Relaxed surfaces of Ti4SnO10 (P-1)

Miller indices refer to the conventional cell with roughly a = 4.7 Å, b = 5.6 Å, c = 13.0 Å, alpha = 101.6°, beta = 90.0°, gamma = 90.0°. A slab's termination, or an adsorbate's site, needn't be the most stable one. Unless it was free, the lattice is the bulk crystal's, which may come from another functional.

A (-111) slab (80 O, 8 Sn and 32 Ti atoms), relaxed in r2SCAN:
120
Lattice="7.2134 0 0 0.9398 13.6589 0 0 0 27.1876" pbc="T T F"
O 6.618 1.306 7.232
O 1.535 12.357 7.225
O 5.285 4.203 7.268
O 4.073 6.823 7.284
O 2.88 9.461 7.254
Ti 0.004 0.003 8.264
Ti 4.703 5.488 8.332
Ti 3.466 8.179 8.32
Sn 2.189 10.915 8.436
O 1.867 0.857 8.531
O 4.073 1.87 8.489
Sn 5.966 2.746 8.45
O 0.646 3.61 8.504
O 6.568 6.321 8.533
O 1.587 7.344 8.527
O 5.307 9.035 8.539
O 7.512 10.045 8.479
O 4.085 11.788 8.506
O 6.288 12.8 8.543
O 2.848 4.622 8.557
Ti 3.608 0.003 8.849
Ti 5.828 10.927 8.837
Ti 2.338 2.722 8.851
Ti 1.159 5.518 8.851
Ti 7.002 8.153 8.884
O 6.595 1.355 9.893
O 5.323 4.126 9.901
O 4.088 6.838 9.887
O 2.819 9.524 9.878
O 1.562 12.295 9.893
O 3.6 0.023 10.638
O 2.363 2.709 10.64
O 1.095 5.518 10.644
O 5.838 10.892 10.627
O 7.048 8.182 10.668
Ti 6.632 1.356 11.708
Ti 5.329 4.1 11.722
Ti 4.108 6.87 11.675
Ti 2.753 9.523 11.691
Ti 1.589 12.287 11.711
O 1.172 0.532 11.91
O 4.784 2.203 11.883
O 7.099 3.257 11.883
O 3.589 4.96 11.94
O 5.886 6.011 11.924
O 2.281 7.666 11.893
O 4.625 8.745 11.889
O 1.03 10.372 11.876
O 3.331 11.426 11.884
O 7.032 13.139 11.937
Sn 1.734 4.121 12.046
Sn 5.182 12.274 12.041
Ti 7.659 6.855 12.132
Ti 6.405 9.52 12.124
Ti 3.026 1.386 12.163
O 3.579 0.062 13.29
O 2.386 2.668 13.294
O 1.057 5.559 13.288
O 7.067 8.205 13.255
O 5.842 10.825 13.277
O 6.566 1.434 13.894
O 5.372 4.04 13.897
O 4.049 6.936 13.911
O 2.824 9.556 13.933
O 1.621 12.202 13.899
Ti 5.926 2.716 15.025
Sn 4.71 5.487 15.147
Ti 3.487 8.241 15.063
Ti 2.233 10.906 15.056
Sn 0.944 13.641 15.142
O 6.302 12.801 15.248
O 1.852 0.845 15.304
O 4.168 1.899 15.305
O 0.567 3.571 15.278
O 2.859 4.623 15.25
O 6.56 6.335 15.304
O 1.648 7.389 15.311
O 5.267 9.016 15.299
O 7.61 10.095 15.294
O 4.005 11.75 15.264
Ti 3.622 0.002 15.466
Ti 2.32 2.747 15.48
Ti 1.089 5.474 15.476
Ti 7.138 8.238 15.497
Ti 5.784 10.891 15.513
O 6.589 1.393 16.548
O 5.352 4.079 16.55
O 2.843 9.579 16.519
O 1.583 12.243 16.543
O 4.053 6.869 16.561
O 2.356 2.747 17.294
O 1.116 5.466 17.295
O 7.072 8.237 17.31
O 5.803 10.923 17.301
O 4.569 13.635 17.287
Ti 6.613 1.38 18.336
Ti 5.344 4.099 18.338
Ti 2.89 9.608 18.304
Ti 1.519 12.243 18.337
Ti 4.064 6.834 18.35
O 3.603 4.961 18.645
O 4.585 8.726 18.648
O 7.043 13.139 18.63
O 1.092 0.492 18.683
Sn 2.986 1.356 18.738
O 4.878 2.232 18.698
O 7.084 3.245 18.657
O 5.807 5.973 18.682
O 2.379 7.716 18.708
O 1.091 10.417 18.661
O 3.323 11.441 18.655
Sn 0.489 6.846 18.752
Ti 1.734 4.1 18.923
Ti 6.425 9.582 18.868
Ti 5.188 12.273 18.856
O 7.011 8.3 19.934
O 5.819 10.938 19.904
O 4.606 13.558 19.92
O 2.333 2.796 19.956
O 1.143 5.404 19.963

A (111) slab (80 O, 8 Sn and 32 Ti atoms), relaxed in r2SCAN:
120
Lattice="7.2174 0 0 0.9591 13.666 0 0 0 28.5234" pbc="T T F"
O 5.953 2.859 7.031
O 5.183 12.289 7.931
O 3 1.348 7.971
O 1.671 4.106 8.1
O 6.388 9.518 8.108
Ti 5.969 2.812 8.633
Ti 3.679 0.005 9.017
Ti 2.356 2.659 9.014
Ti 5.768 11.014 9.033
O 5.413 0.843 9.068
O 0.555 1.903 9.108
O 2.933 6.223 9.132
O 1.599 9.065 9.145
O 3.903 10.112 9.127
O 7.661 11.705 9.148
O 4.175 3.658 9.153
O 6.485 4.769 9.152
O 5.256 7.315 9.192
O 2.741 12.744 9.15
Sn 7.203 0.016 9.434
Ti 1.193 5.219 9.434
Sn 3.408 8.153 9.439
Ti 6.907 8.42 9.428
Ti 4.759 5.357 9.557
Ti 2.211 10.943 9.551
O 0.524 6.86 10.388
O 2.95 1.351 10.521
O 5.212 12.295 10.454
O 1.745 4.038 10.633
O 6.363 9.605 10.639
O 2.239 10.917 11.342
O 5.952 2.733 11.428
O 4.728 5.471 11.37
O 3.403 8.176 11.429
O 8.12 13.635 11.426
Ti 2.933 1.387 12.328
Sn 0.482 6.812 12.477
Sn 5.18 12.299 12.483
O 4.737 0.605 12.589
Ti 6.472 1.44 12.569
O 1.196 2.19 12.589
O 3.507 3.241 12.59
Ti 1.796 3.983 12.639
O 7.16 4.857 12.581
O 2.328 5.94 12.589
O 5.849 7.694 12.584
O 1.004 8.796 12.6
Ti 6.414 9.57 12.612
O 4.63 10.315 12.625
O 7.036 11.398 12.618
O 3.319 13.166 12.571
Ti 5.451 4.009 12.717
Ti 4.074 6.76 12.718
Ti 2.826 9.528 12.721
Ti 1.565 12.362 12.774
O 5.974 2.723 13.922
O 4.719 5.465 13.924
O 3.432 8.176 13.917
O 2.219 10.929 13.909
O 8.146 13.632 13.943
O 2.951 1.348 14.602
O 1.738 4.105 14.581
O 7.666 6.808 14.614
O 6.452 9.561 14.606
O 5.165 12.273 14.599
Ti 1.101 5.375 15.75
Ti 3.474 0.062 15.807
Ti 7.058 8.209 15.802
Ti 5.811 10.978 15.806
Ti 7.129 0.088 15.884
O 5.419 0.83 15.933
O 0.512 1.881 15.934
O 4.189 3.467 15.935
O 2.848 6.339 15.905
O 5.254 7.423 15.899
Ti 3.47 8.167 15.911
O 1.662 8.942 15.924
O 4.035 10.043 15.939
O 7.556 11.797 15.934
O 2.724 12.88 15.942
Ti 2.453 2.631 15.954
O 6.565 4.571 15.952
Sn 4.704 5.439 16.04
Sn 2.185 10.925 16.046
Ti 5.992 2.685 16.195
O 2.973 1.339 17.096
O 1.764 4.102 17.097
O 6.481 9.561 17.095
O 7.645 6.821 17.182
O 5.156 12.267 17.154
O 7.18 0.033 17.89
O 3.521 8.132 17.885
O 5.976 2.72 18.003
O 4.672 5.442 18.07
O 2.143 10.877 18.136
Ti 7.673 6.794 18.972
Ti 5.125 12.38 18.966
Sn 1.722 4.055 19.09
Ti 2.977 9.317 19.095
Sn 6.476 9.584 19.084
Ti 1.474 12.518 19.089
O 4.629 10.422 19.331
O 4.75 0.413 19.371
O 1.153 2.168 19.415
O 7.143 4.993 19.373
O 2.223 6.032 19.375
O 5.981 7.625 19.397
O 1.068 8.673 19.378
O 6.951 11.515 19.392
O 3.4 12.969 19.371
Ti 6.569 1.413 19.509
O 3.512 3.228 19.456
Ti 5.246 4.066 19.506
Ti 4.116 6.723 19.49
Ti 2.956 1.259 19.891
O 3.497 8.219 20.416
O 0.996 13.632 20.423
O 5.926 2.723 20.553
O 4.701 5.448 20.593
O 2.972 1.212 21.493
